Relaxed structures from a DFT study of SiMe4 adsorbed on fluorinated α-Al2O3(0001), with 15.3 bridging F per nm²

They can include metastable forms and reference structures, such as a clean host or a free molecule. Learned potentials proposed many of the starting structures, and made any amorphous part.

The free adsorbate (C4H12Si), relaxed in r2SCAN+rVV10:
17
C4H12Si
Si 0 0 0
C -0.854 -1.313 1.026
H -1.87 -1.496 0.67
H -0.92 -1.016 2.075
H -0.314 -2.262 0.985
C -0.969 1.599 0.101
H -1.042 1.954 1.132
H -0.495 2.388 -0.487
H -1.986 1.471 -0.276
C 1.732 0.276 0.656
H 1.714 0.608 1.697
H 2.259 1.038 0.076
H 2.324 -0.64 0.612
C 0.091 -0.562 -1.784
H -0.906 -0.736 -2.196
H 0.654 -1.494 -1.879
H 0.582 0.185 -2.411

A slab (Al42C4F42H12O42Si), relaxed in r2SCAN+rVV10 with the first 28 atoms held:
143
Lattice="12.5758 0 0 -6.2879 10.891 0 0 0 27" pbc="T T F"
F 10.91 0.639 5
F 1.387 1.123 5.001
F 3.873 1.349 5.001
F 6.419 2.195 5.001
F 9.472 2.679 5
F -0.618 2.905 5
F 1.928 3.751 5
F 4.981 4.235 5
F 7.466 4.461 5
F -2.563 5.307 5
F 0.489 5.791 5
F 2.975 6.017 5
F 5.521 6.863 5
F -4.002 7.347 5
F -1.516 7.573 5
F 1.03 8.419 5.001
F 4.082 8.903 5
F 6.568 9.129 5
F -3.462 9.975 5
F -0.409 10.459 5
F 2.077 10.684 5
Al 5.391 1.038 5.824
Al 0.899 2.593 5.824
Al 8.984 4.149 5.824
Al 4.492 5.705 5.824
Al 0.001 7.261 5.824
Al -4.49 8.817 5.824
Al 3.594 10.373 5.824
Al 2.696 0.519 6.153
Al 10.78 2.075 6.152
Al 6.289 3.631 6.153
Al 1.798 5.186 6.152
Al -2.694 6.742 6.152
Al 5.39 8.298 6.152
Al 0.899 9.854 6.153
O 4.28 0.076 7.066
O 6.778 0.556 7.066
O 9.605 0.924 7.065
O -0.212 1.632 7.065
O 2.287 2.112 7.066
O 5.113 2.48 7.066
O 7.873 3.188 7.065
O 10.371 3.668 7.065
O 0.622 4.036 7.065
O 3.382 4.744 7.066
O 5.88 5.224 7.066
O 8.707 5.592 7.066
O -1.11 6.3 7.065
O 1.388 6.78 7.066
O 4.215 7.148 7.066
O 6.975 7.856 7.066
O -3.103 8.336 7.066
O -0.276 8.704 7.066
O 2.483 9.412 7.066
O 4.981 9.891 7.065
O -4.767 10.259 7.066
Al 0.001 0 7.88
Al 8.085 1.556 7.88
Al 3.594 3.112 7.881
Al -0.897 4.668 7.88
Al 7.187 6.224 7.881
Al 2.696 7.779 7.881
Al -1.796 9.335 7.881
Al 5.39 1.037 8.426
Al 0.9 2.593 8.425
Al 8.983 4.15 8.425
Al 4.492 5.705 8.426
Al 0.001 7.261 8.426
Al -4.49 8.817 8.426
Al 3.593 10.372 8.425
O 8.362 0.113 9.242
O 11.188 0.482 9.24
O 1.112 0.961 9.242
O 3.87 1.668 9.242
O 6.697 2.038 9.241
O 9.197 2.518 9.24
O -0.621 3.225 9.24
O 2.206 3.594 9.241
O 4.705 4.073 9.241
O 7.463 4.78 9.241
O -2.285 5.15 9.241
O 0.215 5.629 9.241
O 2.972 6.336 9.241
O 5.799 6.706 9.242
O 8.299 7.184 9.242
O -1.52 7.892 9.242
O 1.308 8.262 9.242
O 3.807 8.74 9.242
O 6.565 9.448 9.241
O -3.184 9.818 9.242
O -0.684 10.296 9.242
Al 2.696 0.519 10.164
Al 10.78 2.075 10.155
Al 6.288 3.631 10.162
Al 1.798 5.187 10.162
Al -2.694 6.742 10.163
Al 5.39 8.297 10.163
Al 0.899 9.854 10.164
Al 8.083 1.556 10.475
Al 3.593 3.112 10.477
Al -0.896 4.67 10.474
Al 7.187 6.223 10.477
Al 2.696 7.78 10.477
Al -1.796 9.335 10.476
Al -6.287 10.89 10.475
F 7.057 0.402 11.311
F 9.6 1.245 11.307
F -0.487 1.468 11.307
F 2.564 1.957 11.311
F 5.109 2.798 11.31
F 7.6 3.026 11.307
F -1.925 3.512 11.306
F 0.618 4.353 11.308
F 3.108 4.581 11.31
F 6.158 5.069 11.31
F 8.702 5.909 11.311
F -1.383 6.136 11.311
F 1.666 6.625 11.31
F 4.21 7.466 11.31
F 6.702 7.693 11.31
F -2.825 8.18 11.311
F -0.281 9.022 11.311
F 2.21 9.249 11.311
F 5.259 9.736 11.309
F -4.773 10.578 11.311
F -2.282 10.803 11.311
H -0.183 2.885 13.428
H 9.258 3.153 13.416
H 10.621 0.314 13.463
C -0.252 2.94 14.516
C 9.265 3.105 14.506
C 10.656 0.373 14.553
H 8.326 2.644 14.826
H -0.192 3.994 14.801
H 0.629 2.438 14.924
H 9.269 4.133 14.879
H 5.236 10.691 14.889
H 3.474 10.764 14.936
Si 10.745 2.15 15.143
C 10.742 2.178 17.016
H 11.588 1.62 17.423
H 9.829 1.732 17.418
H -1.77 3.2 17.398

A slab (Al42C4F42H12O42Si), relaxed in r2SCAN+rVV10 with the first 28 atoms held:
143
Lattice="12.5758 0 0 -6.2879 10.891 0 0 0 27" pbc="T T F"
F 10.91 0.639 5
F 1.387 1.123 5.001
F 3.873 1.349 5.001
F 6.419 2.195 5.001
F 9.472 2.679 5
F -0.618 2.905 5
F 1.928 3.751 5
F 4.981 4.235 5
F 7.466 4.461 5
F -2.563 5.307 5
F 0.489 5.791 5
F 2.975 6.017 5
F 5.521 6.863 5
F -4.002 7.347 5
F -1.516 7.573 5
F 1.03 8.419 5.001
F 4.082 8.903 5
F 6.568 9.129 5
F -3.462 9.975 5
F -0.409 10.459 5
F 2.077 10.684 5
Al 5.391 1.038 5.824
Al 0.899 2.593 5.824
Al 8.984 4.149 5.824
Al 4.492 5.705 5.824
Al 0.001 7.261 5.824
Al -4.49 8.817 5.824
Al 3.594 10.373 5.824
Al 2.696 0.519 6.153
Al 10.78 2.075 6.152
Al 6.289 3.631 6.153
Al 1.797 5.186 6.152
Al -2.694 6.742 6.152
Al 5.391 8.298 6.152
Al 0.899 9.854 6.153
O 4.28 0.076 7.066
O 6.778 0.556 7.066
O 9.605 0.924 7.066
O -0.212 1.632 7.066
O 2.287 2.112 7.065
O 5.114 2.48 7.066
O 7.873 3.188 7.066
O 10.371 3.668 7.066
O 0.622 4.036 7.065
O 3.382 4.744 7.065
O 5.88 5.224 7.066
O 8.706 5.591 7.066
O -1.11 6.3 7.065
O 1.388 6.78 7.065
O 4.215 7.148 7.065
O 6.975 7.855 7.066
O -3.103 8.335 7.066
O -0.276 8.703 7.066
O 2.483 9.412 7.066
O 4.982 9.891 7.066
O -4.768 10.259 7.066
Al 0.001 0 7.881
Al 8.085 1.556 7.881
Al 3.594 3.112 7.88
Al -0.898 4.668 7.88
Al 7.187 6.224 7.882
Al 2.696 7.78 7.88
Al -1.796 9.335 7.881
Al 5.391 1.037 8.426
Al 0.898 2.592 8.425
Al 8.983 4.149 8.426
Al 4.493 5.705 8.425
Al 0 7.262 8.425
Al -4.491 8.816 8.426
Al 3.594 10.373 8.426
O 8.361 0.113 9.242
O 11.188 0.483 9.242
O 1.112 0.96 9.241
O 3.87 1.668 9.241
O 6.697 2.039 9.242
O 9.197 2.517 9.242
O -0.621 3.225 9.242
O 2.205 3.594 9.239
O 4.705 4.072 9.242
O 7.463 4.78 9.242
O -2.286 5.15 9.242
O 0.214 5.629 9.24
O 2.972 6.337 9.239
O 5.799 6.706 9.242
O 8.299 7.184 9.242
O -1.519 7.892 9.242
O 1.307 8.262 9.241
O 3.808 8.741 9.241
O 6.565 9.448 9.241
O -3.184 9.817 9.241
O -0.684 10.296 9.242
Al 2.695 0.518 10.162
Al 10.78 2.075 10.164
Al 6.288 3.631 10.164
Al 1.797 5.187 10.155
Al -2.695 6.743 10.164
Al 5.391 8.298 10.163
Al 0.899 9.854 10.164
Al 0.001 0 10.477
Al 8.085 1.556 10.477
Al 3.594 3.11 10.476
Al -0.899 4.668 10.476
Al 7.187 6.224 10.478
Al 2.696 7.781 10.474
Al -1.796 9.335 10.477
F 7.056 0.402 11.311
F 9.6 1.243 11.311
F -0.484 1.469 11.31
F 2.562 1.956 11.306
F 5.107 2.799 11.313
F 7.599 3.025 11.311
F -1.926 3.513 11.311
F 0.618 4.357 11.309
F 3.106 4.582 11.304
F 6.157 5.068 11.31
F 8.702 5.91 11.311
F -1.382 6.137 11.31
F 1.667 6.624 11.306
F 4.209 7.465 11.309
F 6.7 7.692 11.311
F -2.825 8.181 11.31
F -0.281 9.021 11.311
F 2.21 9.248 11.311
F 5.259 9.736 11.31
F -4.772 10.576 11.309
F -2.281 10.804 11.31
H 4.16 5.684 13.285
H 1.833 3.4 13.408
H 1.127 6.336 13.782
C 4.279 5.517 14.356
H 2.936 2.566 14.504
C 2.137 3.31 14.452
H 5.068 4.771 14.488
C 1.338 6.231 14.849
H 4.633 6.451 14.799
H 1.282 2.913 15.007
Si 2.68 4.96 15.158
H 1.625 7.215 15.228
H 0.405 5.948 15.343
C 2.956 4.775 17.002
H 3.726 4.029 17.214
H 2.042 4.459 17.511
H 3.277 5.717 17.453

A slab (Al42C4F42H12O42Si), relaxed in r2SCAN+rVV10 with the first 28 atoms held:
143
Lattice="12.5758 0 0 -6.2879 10.891 0 0 0 27" pbc="T T F"
F 10.91 0.639 5
F 1.387 1.123 5.001
F 3.873 1.349 5.001
F 6.419 2.195 5.001
F 9.472 2.679 5
F -0.618 2.905 5
F 1.928 3.751 5
F 4.981 4.235 5
F 7.466 4.461 5
F -2.563 5.307 5
F 0.489 5.791 5
F 2.975 6.017 5
F 5.521 6.863 5
F -4.002 7.347 5
F -1.516 7.573 5
F 1.03 8.419 5.001
F 4.082 8.903 5
F 6.568 9.129 5
F -3.462 9.975 5
F -0.409 10.459 5
F 2.077 10.684 5
Al 5.391 1.038 5.824
Al 0.899 2.593 5.824
Al 8.984 4.149 5.824
Al 4.492 5.705 5.824
Al 0.001 7.261 5.824
Al -4.49 8.817 5.824
Al 3.594 10.373 5.824
Al 2.696 0.519 6.153
Al 10.78 2.075 6.153
Al 6.289 3.631 6.153
Al 1.797 5.186 6.152
Al -2.694 6.742 6.152
Al 5.391 8.298 6.152
Al 0.899 9.854 6.153
O 4.28 0.076 7.066
O 6.779 0.556 7.066
O 9.605 0.924 7.066
O -0.212 1.632 7.066
O 2.287 2.112 7.066
O 5.114 2.48 7.066
O 7.873 3.188 7.066
O 10.371 3.668 7.066
O 0.622 4.036 7.065
O 3.382 4.744 7.065
O 5.88 5.224 7.066
O 8.707 5.592 7.065
O -1.11 6.3 7.065
O 1.389 6.78 7.065
O 4.215 7.148 7.065
O 6.975 7.856 7.066
O -3.102 8.336 7.065
O -0.276 8.703 7.066
O 2.483 9.412 7.066
O 4.982 9.892 7.066
O -4.767 10.259 7.066
Al 0.001 0 7.881
Al 8.085 1.556 7.881
Al 3.594 3.112 7.88
Al -0.897 4.668 7.88
Al 7.188 6.224 7.881
Al 2.696 7.78 7.879
Al -1.796 9.336 7.881
Al 5.391 1.037 8.425
Al 0.899 2.593 8.425
Al 8.984 4.149 8.425
Al 4.493 5.705 8.425
Al 0.001 7.262 8.425
Al -4.49 8.817 8.425
Al 3.594 10.373 8.425
O 8.362 0.113 9.241
O 11.189 0.483 9.241
O 1.113 0.961 9.24
O 3.871 1.669 9.24
O 6.697 2.039 9.241
O 9.197 2.517 9.241
O -0.621 3.225 9.241
O 2.206 3.595 9.239
O 4.706 4.073 9.24
O 7.464 4.781 9.24
O -2.285 5.15 9.241
O 0.214 5.629 9.24
O 2.972 6.337 9.239
O 5.799 6.706 9.24
O 8.299 7.185 9.241
O -1.519 7.892 9.241
O 1.308 8.262 9.241
O 3.808 8.741 9.24
O 6.565 9.448 9.24
O -3.183 9.818 9.24
O -0.683 10.296 9.241
Al 2.696 0.519 10.161
Al 10.781 2.075 10.162
Al 6.289 3.631 10.161
Al 1.797 5.187 10.155
Al -2.694 6.743 10.162
Al 5.391 8.299 10.161
Al 0.899 9.854 10.162
Al 0.001 0.001 10.476
Al 8.086 1.556 10.476
Al 3.595 3.111 10.474
Al -0.898 4.668 10.476
Al 7.188 6.224 10.476
Al 2.696 7.781 10.473
Al -1.795 9.336 10.476
F 7.056 0.402 11.31
F 9.601 1.242 11.31
F -0.484 1.47 11.309
F 2.564 1.957 11.305
F 5.108 2.8 11.311
F 7.6 3.025 11.309
F -1.926 3.513 11.31
F 0.619 4.356 11.309
F 3.107 4.583 11.304
F 6.158 5.068 11.306
F 8.703 5.91 11.309
F -1.381 6.137 11.309
F 1.667 6.625 11.306
F 4.21 7.465 11.307
F 6.701 7.692 11.309
F -2.825 8.181 11.309
F -0.28 9.021 11.309
F 2.21 9.248 11.31
F 5.259 9.736 11.309
F -4.771 10.577 11.309
F -2.28 10.805 11.309
H 4.37 5.715 13.254
H 1.997 3.513 13.474
H 1.405 6.438 13.907
C 4.545 5.553 14.319
H 5.334 4.802 14.413
H 3.169 2.635 14.46
C 2.375 3.386 14.49
H 4.928 6.488 14.737
C 1.654 6.314 14.964
H 1.558 2.978 15.091
Si 2.981 5.013 15.197
H 1.977 7.287 15.345
H 0.735 6.043 15.49
C 3.343 4.801 17.023
H 4.114 4.045 17.189
H 3.696 5.735 17.468
H 2.452 4.489 17.571

A slab (Al42C4F42H12O42Si), relaxed in r2SCAN+rVV10 with the first 28 atoms held:
143
Lattice="12.5758 0 0 -6.2879 10.891 0 0 0 27" pbc="T T F"
F 10.91 0.639 5
F 1.387 1.123 5.001
F 3.873 1.349 5.001
F 6.419 2.195 5.001
F 9.472 2.679 5
F -0.618 2.905 5
F 1.928 3.751 5
F 4.981 4.235 5
F 7.466 4.461 5
F -2.563 5.307 5
F 0.489 5.791 5
F 2.975 6.017 5
F 5.521 6.863 5
F -4.002 7.347 5
F -1.516 7.573 5
F 1.03 8.419 5.001
F 4.082 8.903 5
F 6.568 9.129 5
F -3.462 9.975 5
F -0.409 10.459 5
F 2.077 10.684 5
Al 5.391 1.038 5.824
Al 0.899 2.593 5.824
Al 8.984 4.149 5.824
Al 4.492 5.705 5.824
Al 0.001 7.261 5.824
Al -4.49 8.817 5.824
Al 3.594 10.373 5.824
Al 2.696 0.518 6.153
Al 10.78 2.075 6.153
Al 6.289 3.631 6.153
Al 1.797 5.186 6.152
Al -2.694 6.742 6.152
Al 5.391 8.298 6.152
Al 0.899 9.854 6.153
O 4.28 0.076 7.066
O 6.778 0.556 7.066
O 9.605 0.924 7.066
O -0.212 1.632 7.066
O 2.287 2.112 7.065
O 5.114 2.48 7.065
O 7.873 3.188 7.066
O 10.371 3.668 7.066
O 0.622 4.036 7.065
O 3.381 4.744 7.065
O 5.88 5.224 7.066
O 8.707 5.591 7.065
O -1.11 6.3 7.065
O 1.389 6.78 7.066
O 4.215 7.147 7.066
O 6.975 7.856 7.066
O -3.103 8.335 7.066
O -0.276 8.703 7.066
O 2.483 9.412 7.066
O 4.982 9.891 7.066
O -4.768 10.259 7.066
Al 0.001 0 7.882
Al 8.086 1.556 7.882
Al 3.594 3.112 7.878
Al -0.898 4.668 7.881
Al 7.187 6.224 7.881
Al 2.696 7.78 7.881
Al -1.796 9.335 7.881
Al 5.391 1.037 8.425
Al 0.898 2.593 8.425
Al 8.984 4.149 8.426
Al 4.492 5.706 8.425
Al 0.001 7.261 8.425
Al -4.491 8.816 8.426
Al 3.594 10.372 8.426
O 8.361 0.113 9.242
O 11.188 0.482 9.242
O 1.112 0.961 9.241
O 3.87 1.668 9.24
O 6.697 2.038 9.242
O 9.197 2.517 9.242
O -0.622 3.224 9.242
O 2.206 3.594 9.239
O 4.706 4.073 9.24
O 7.464 4.78 9.241
O -2.286 5.15 9.242
O 0.214 5.629 9.24
O 2.972 6.336 9.241
O 5.799 6.706 9.242
O 8.299 7.184 9.242
O -1.52 7.892 9.242
O 1.308 8.261 9.242
O 3.807 8.74 9.242
O 6.565 9.448 9.242
O -3.184 9.817 9.241
O -0.684 10.296 9.242
Al 2.695 0.517 10.161
Al 10.78 2.075 10.164
Al 6.29 3.631 10.161
Al 1.796 5.187 10.16
Al -2.694 6.742 10.163
Al 5.391 8.298 10.164
Al 0.899 9.854 10.164
Al 0.001 0 10.477
Al 8.085 1.556 10.477
Al 3.594 3.112 10.47
Al -0.899 4.668 10.476
Al 7.187 6.224 10.477
Al 2.696 7.779 10.477
Al -1.795 9.335 10.477
F 7.056 0.401 11.311
F 9.6 1.243 11.311
F -0.484 1.469 11.311
F 2.566 1.957 11.307
F 5.107 2.8 11.309
F 7.598 3.024 11.311
F -1.927 3.513 11.311
F 0.618 4.354 11.307
F 3.107 4.579 11.307
F 6.157 5.068 11.309
F 8.702 5.91 11.31
F -1.383 6.136 11.31
F 1.667 6.623 11.31
F 4.21 7.465 11.311
F 6.701 7.692 11.311
F -2.825 8.18 11.31
F -0.281 9.021 11.311
F 2.21 9.248 11.311
F 5.26 9.736 11.311
F -4.772 10.579 11.311
F -2.281 10.805 11.308
H 1.7 3.182 13.403
H 4.534 4.636 13.445
H 4.368 1.496 13.456
C 4.305 1.539 14.545
C 1.738 3.213 14.493
C 4.476 4.599 14.534
H 1.247 4.136 14.814
H 3.744 0.661 14.876
H 5.322 1.448 14.935
H 1.141 2.375 14.865
H 5.5 4.573 14.917
H 4.023 5.536 14.87
Si 3.495 3.121 15.138
C 3.459 3.132 17.011
H 2.899 2.279 17.401
H 4.468 3.084 17.428
H 2.986 4.04 17.392
